Relaxed surfaces of RbFeO2 (Pna21)

Miller indices refer to the conventional cell with roughly a = 5.9 Å, b = 8.1 Å, c = 5.8 Å. A slab's termination, or an adsorbate's site, needn't be the most stable one. Unless it was free, the lattice is the bulk crystal's, which may come from another functional.

A (100) slab (8 Fe, 16 O and 8 Rb atoms), relaxed in r2SCAN+U with the first 14 atoms held:
32
Lattice="5.7964 0 0 0 8.1792 0 0 0 26.4886" pbc="T T F"
Fe 2.9 1.024 11.558
Rb 2.813 5.092 11.575
O 4.664 0.43 11.731
O 1.766 7.75 11.849
Rb 5.711 3.087 12.004
Fe 0.002 7.156 12.022
O 2.624 2.458 12.721
O 5.523 6.548 13.768
Fe 2.9 3.066 14.467
Rb 2.813 7.177 14.484
O 4.664 3.66 14.639
O 1.766 4.519 14.758
Rb 5.711 1.003 14.913
Fe 0.002 5.113 14.93
Rb 2.783 6.787 7.854
O 5.589 6.537 7.991
Fe 2.979 3.117 8.971
O 4.7 3.598 8.976
O 1.79 4.455 9.018
Rb 5.704 0.821 9.122
Fe 0.005 5.16 9.109
O 2.638 1.498 9.715
O 5.558 5.691 10.907
O 2.66 1.602 15.581
O 5.536 5.588 16.773
Fe 2.903 1.07 17.38
Rb 2.806 4.91 17.367
O 4.688 0.366 17.47
Fe 0.081 7.207 17.518
O 1.802 7.688 17.512
O 2.691 2.447 18.498
Rb 5.681 2.698 18.635

A (011) slab (24 Fe, 48 O and 24 Rb atoms, net moment 0.5 μB), relaxed in r2SCAN+U with the first 36 atoms held:
96
Lattice="11.5906 0 0 5.7506 10.0634 0 0 0 30.0877" pbc="T T F"
O 6.063 0.087 12.679
O 0.208 0.189 12.679
O 3.143 5.118 12.679
O 8.878 5.221 12.679
Rb 9.548 1.929 13.203
Rb 3.537 2.301 13.203
Rb 6.628 6.961 13.203
Rb 12.208 7.332 13.203
Fe 0.812 0.204 14.445
Fe 6.375 0.604 14.445
Fe 9.483 5.235 14.445
Fe 3.455 5.636 14.445
O 6.065 2.443 14.571
O 10.926 4.054 14.571
O 14.736 7.475 14.571
O 8.006 9.086 14.571
O 8.109 0.266 15.049
O 1.379 1.877 15.049
O 5.189 5.298 15.049
O 10.049 6.908 15.049
O 8.095 4.629 15.541
O 13.831 4.732 15.541
O 16.765 9.661 15.541
O 10.911 9.763 15.541
Fe 12.384 3.556 15.626
Fe 6.356 3.956 15.626
Fe 9.464 8.587 15.626
Fe 15.027 8.988 15.626
Rb 3.718 1.91 16.727
Rb 9.298 2.281 16.727
Rb 12.389 6.941 16.727
Rb 6.378 7.312 16.727
O 11.835 3.436 17.408
O 5.98 3.539 17.408
O 8.915 8.468 17.408
O 14.65 8.57 17.408
O 11.955 6.986 8.037
O 6.243 6.896 8.06
Rb 15.051 7.942 8.244
Rb 11.637 4.242 8.329
Rb 9.52 8.14 8.292
Rb 6.459 4.247 8.501
O 8.979 4.279 9.663
Fe 6.327 7.365 9.74
O 5.037 0.44 9.814
Fe 12.391 6.961 9.761
O 13.727 5.621 9.92
Fe 3.813 1.737 9.981
O 5.768 9.107 9.981
Fe 9.271 2.481 10.063
O 11.052 2.049 10.339
O 4.296 3.438 10.353
O 8.002 7.056 10.475
O 13.081 8.556 10.462
O 2.291 1.167 10.738
O 7.848 1.517 10.735
O 5.116 6.294 10.697
O 10.926 6.404 10.809
Fe 6.612 0.151 10.866
Fe 0.489 0.595 10.862
Fe 3.642 5.168 10.87
Fe 9.213 5.682 10.882
Rb 12.178 4.02 11.967
Rb 15.336 8.569 11.981
Rb 9.302 8.927 12.016
Rb 6.59 3.66 12.063
Rb 6.642 0.148 17.898
Rb 0.626 0.61 17.855
Rb 3.673 5.317 17.923
Rb 9.23 5.614 18.028
Fe 6.516 3.384 19.197
Fe 12.101 4.005 19.191
O 11.882 5.851 19.185
Fe 15.255 8.607 19.185
Fe 9.13 8.852 19.233
O 7.934 2.202 19.336
O 5.056 7.29 19.258
O 2.794 0.573 19.621
O 10.893 8.684 19.728
O 10.236 0.151 19.773
O 2.301 3.62 19.751
O 6.983 5.065 19.823
Fe 9.655 1.905 19.972
Fe 3.374 2.22 20.081
O 7.963 7.718 20.132
O 5.138 2.505 20.16
O 13.767 8.152 20.161
O 10.825 3.283 20.315
Fe 6.408 6.725 20.321
Fe 12.077 7.34 20.305
Rb 6.712 0.341 21.387
Rb 9.573 5.496 21.619
Rb 6.436 9.743 21.558
Rb 14.671 6.025 21.77
O 5.791 7.041 21.88
O 11.925 6.855 21.99

A (011) slab (24 Fe, 48 O and 24 Rb atoms, net moment 0.5 μB), relaxed in r2SCAN+U with the first 36 atoms held:
96
Lattice="11.5906 0 0 5.7506 10.0634 0 0 0 30.0877" pbc="T T F"
O 6.063 0.087 12.679
O 0.208 0.189 12.679
O 3.143 5.118 12.679
O 8.878 5.221 12.679
Rb 9.548 1.929 13.203
Rb 3.537 2.301 13.203
Rb 6.628 6.961 13.203
Rb 12.208 7.332 13.203
Fe 0.812 0.204 14.445
Fe 6.375 0.604 14.445
Fe 9.483 5.235 14.445
Fe 3.455 5.636 14.445
O 6.065 2.443 14.571
O 10.926 4.054 14.571
O 14.736 7.475 14.571
O 8.006 9.086 14.571
O 8.109 0.266 15.049
O 1.379 1.877 15.049
O 5.189 5.298 15.049
O 10.049 6.908 15.049
O 8.095 4.629 15.541
O 13.831 4.732 15.541
O 16.765 9.661 15.541
O 10.911 9.763 15.541
Fe 12.384 3.556 15.626
Fe 6.356 3.956 15.626
Fe 9.464 8.587 15.626
Fe 15.027 8.988 15.626
Rb 3.718 1.91 16.727
Rb 9.298 2.281 16.727
Rb 12.389 6.941 16.727
Rb 6.378 7.312 16.727
O 11.835 3.436 17.408
O 5.98 3.539 17.408
O 8.915 8.468 17.408
O 14.65 8.57 17.408
O 6.284 6.926 8.045
O 11.922 6.985 8.052
Rb 11.629 4.236 8.344
Rb 15.084 7.955 8.257
Rb 9.462 8.122 8.274
Rb 6.446 4.28 8.489
O 8.969 4.287 9.662
Fe 6.332 7.378 9.74
O 5.026 0.444 9.821
Fe 12.384 6.969 9.762
O 13.726 5.641 9.914
Fe 3.803 1.744 9.976
O 5.751 9.12 9.973
Fe 9.257 2.491 10.063
O 4.287 3.445 10.344
O 11.034 2.058 10.351
O 8.004 7.067 10.495
O 13.073 8.562 10.452
O 2.278 1.179 10.729
O 7.839 1.523 10.734
O 5.109 6.299 10.692
O 10.933 6.398 10.809
Fe 6.603 0.158 10.866
Fe 0.478 0.599 10.861
Fe 3.639 5.176 10.868
Fe 9.209 5.688 10.885
Rb 12.181 4.019 11.973
Rb 15.332 8.571 11.983
Rb 9.297 8.94 12.018
Rb 6.581 3.669 12.061
Rb 6.643 0.145 17.887
Rb 0.625 0.592 17.872
Rb 3.69 5.314 17.925
Rb 9.218 5.61 18.029
Fe 6.523 3.374 19.2
Fe 12.099 3.992 19.192
O 11.888 5.852 19.189
Fe 15.268 8.595 19.183
Fe 9.135 8.843 19.234
O 7.93 2.17 19.331
O 5.057 7.298 19.257
O 2.803 0.561 19.626
O 2.295 3.608 19.746
O 10.913 8.661 19.728
O 10.234 0.141 19.793
O 7.017 5.029 19.834
Fe 9.653 1.894 19.971
Fe 3.372 2.211 20.086
O 7.993 7.707 20.132
O 5.134 2.5 20.161
O 13.763 8.134 20.163
O 10.803 3.295 20.299
Fe 6.427 6.7 20.342
Fe 12.092 7.326 20.284
Rb 6.727 0.363 21.364
Rb 9.5 5.488 21.601
Rb 6.423 9.661 21.597
Rb 14.766 6.009 21.736
O 11.938 6.804 21.93
O 5.822 6.968 21.951

A (210) slab (16 Fe, 32 O and 16 Rb atoms, net moment 1.5 μB), relaxed in r2SCAN+U with the first 26 atoms held:
64
Lattice="5.7964 0 0 0 17.3621 0 0 0 26.4492" pbc="T T F"
Rb 5.711 14.585 11.354
Fe 2.9 12.492 11.624
O 5.523 1.075 11.855
O 4.664 11.99 11.986
Rb 5.711 3.941 12.052
O 5.523 8.977 12.132
O 2.624 14.233 12.239
Rb 2.813 1.907 12.319
O 1.766 11.22 12.386
O 2.624 4.773 12.516
Fe 0.002 10.718 12.747
Rb 2.813 8.625 13.018
Fe 0.002 0.113 13.431
O 1.766 16.857 13.468
O 4.664 16.008 13.644
Fe 2.9 15.391 13.681
Rb 5.711 6.879 14.094
Fe 2.9 4.786 14.365
O 5.523 10.731 14.596
O 4.664 4.283 14.727
Rb 5.711 13.596 14.793
O 5.523 1.271 14.873
O 2.624 6.527 14.98
O 1.766 3.514 15.126
Rb 2.813 11.563 15.06
O 2.624 14.429 15.257
O 1.885 15.035 8.052
Fe 0.153 15.432 8.193
O 4.846 14.042 8.437
Rb 5.719 5.553 8.513
Fe 3.021 13.673 8.62
O 5.571 8.581 9.066
Fe 2.972 2.99 9.214
Rb 2.791 9.224 9.242
O 5.571 16.858 9.272
O 4.711 2.567 9.403
O 2.557 4.724 9.362
Rb 5.704 11.425 9.36
O 1.79 1.732 9.729
O 2.629 12.268 9.75
Fe 0.02 1.183 10.02
Rb 2.897 16.515 10.266
Fe 5.78 7.839 10.695
O 1.746 7.197 10.857
Fe 2.895 5.774 10.952
O 4.659 6.331 10.956
Fe 5.792 3.032 15.544
Rb 2.796 0.789 15.739
O 1.703 9.124 16.237
Fe 5.756 9.773 16.191
O 4.576 8.36 16.297
Fe 2.853 7.647 16.432
Fe 2.909 14.509 17.114
O 5.591 3.207 17.307
O 4.735 13.977 17.423
Rb 5.639 16.73 17.551
Rb 2.776 3.917 17.708
Rb 5.662 6.171 17.738
O 5.447 10.944 17.672
O 2.637 16.182 17.656
O 1.863 13.02 17.758
O 2.68 6.708 17.936
Fe 0.1 12.69 17.893
Rb 2.808 10.299 18.499

A (210) slab (32 Fe, 64 O and 32 Rb atoms), relaxed in r2SCAN+U with the first 52 atoms held:
128
Lattice="5.7964 0 0 0 34.7241 0 0 0 27.1121" pbc="T T F"
Fe 2.9 12.492 11.624
Fe 2.9 29.854 11.624
O 5.523 1.075 11.855
O 5.523 18.437 11.855
O 4.664 11.99 11.986
O 4.664 29.352 11.986
Rb 5.711 3.941 12.052
O 5.523 8.977 12.132
Rb 5.711 21.303 12.052
O 5.523 26.339 12.132
O 2.624 14.233 12.239
O 2.624 31.595 12.239
Rb 2.813 1.907 12.319
Rb 2.813 19.27 12.319
O 1.766 11.22 12.386
O 1.766 28.582 12.386
O 2.624 4.773 12.516
O 2.624 22.135 12.516
Fe 0.002 10.718 12.747
Fe 0.002 28.08 12.747
Rb 2.813 8.625 13.018
Rb 2.813 25.987 13.018
Fe 0.002 0.113 13.431
Fe 0.002 17.475 13.431
O 1.766 16.857 13.468
O 1.766 34.22 13.468
O 4.664 16.008 13.644
O 4.664 33.37 13.644
Fe 2.9 15.391 13.681
Fe 2.9 32.753 13.681
Rb 5.711 6.879 14.094
Rb 5.711 24.241 14.094
Fe 2.9 4.786 14.365
Fe 2.9 22.148 14.365
O 5.523 10.731 14.596
O 5.523 28.093 14.596
O 4.664 4.283 14.727
O 4.664 21.646 14.727
Rb 5.711 13.596 14.793
Rb 5.711 30.958 14.793
O 5.523 1.271 14.873
O 5.523 18.633 14.873
O 2.624 6.527 14.98
O 2.624 23.889 14.98
O 1.766 3.514 15.126
Rb 2.813 11.563 15.06
O 1.766 20.876 15.126
Rb 2.813 28.925 15.06
O 2.624 14.429 15.257
O 2.624 31.791 15.257
Fe 0.002 3.012 15.488
Fe 0.002 20.374 15.488
O 1.889 32.391 8.052
Fe 0.159 32.783 8.226
Rb 5.735 5.538 8.523
O 4.843 31.405 8.478
Rb 5.705 22.624 8.595
Fe 3.018 31.031 8.632
O 5.58 8.681 9.093
O 5.566 26.01 9.121
Fe 2.984 2.981 9.214
Fe 2.997 20.199 9.217
Rb 2.791 9.309 9.327
Rb 2.775 26.574 9.267
O 5.579 34.218 9.29
O 4.727 2.57 9.399
O 2.558 4.711 9.366
Rb 5.693 11.497 9.439
O 5.542 16.7 9.437
O 4.757 19.859 9.358
O 2.552 21.948 9.428
Rb 5.703 28.813 9.364
Rb 2.746 16.178 9.511
O 1.805 1.722 9.732
O 1.837 18.912 9.693
O 2.627 29.621 9.755
O 2.698 12.298 9.865
Fe 0.031 1.182 10.022
Fe 0.011 18.371 9.994
Rb 2.913 33.862 10.275
Fe 5.777 7.857 10.683
Fe 5.762 25.19 10.694
O 1.734 7.191 10.842
O 1.707 24.517 10.836
Fe 2.891 5.775 10.947
O 4.651 6.347 10.931
Fe 2.87 23.092 10.927
O 4.623 23.711 10.919
Rb 5.696 14.728 11.348
Rb 5.722 31.905 11.454
Rb 2.824 18.323 15.657
Rb 2.799 0.776 15.763
O 1.753 9.157 16.18
Fe 5.79 9.728 16.165
O 1.725 26.517 16.193
Fe 5.768 27.136 16.185
O 4.632 8.313 16.271
O 4.605 25.71 16.276
Fe 2.878 7.646 16.429
Fe 2.864 25.038 16.418
Rb 0.016 16.365 16.837
Fe 2.929 14.323 17.09
Fe 2.91 31.857 17.118
O 5.596 3.206 17.247
O 4.702 13.781 17.379
O 5.525 20.607 17.358
O 4.735 31.316 17.418
Rb 5.644 34.05 17.6
Rb 2.795 4.006 17.673
O 5.458 10.792 17.747
O 1.828 12.935 17.713
Rb 2.805 21.415 17.748
O 5.45 28.28 17.684
O 2.644 33.528 17.675
Rb 5.689 6.195 17.786
O 2.682 16.011 17.821
Rb 5.673 23.653 17.845
O 1.859 30.369 17.755
Fe 0.086 12.523 17.899
Fe 0.099 30.029 17.895
O 2.682 6.822 18.019
O 2.668 24.217 17.991
Fe 0.12 19.197 18.48
Rb 2.807 27.604 18.517
Rb 2.838 9.965 18.588
O 1.946 18.823 18.632
Fe 3.059 17.445 18.885
O 4.789 17.837 19.06
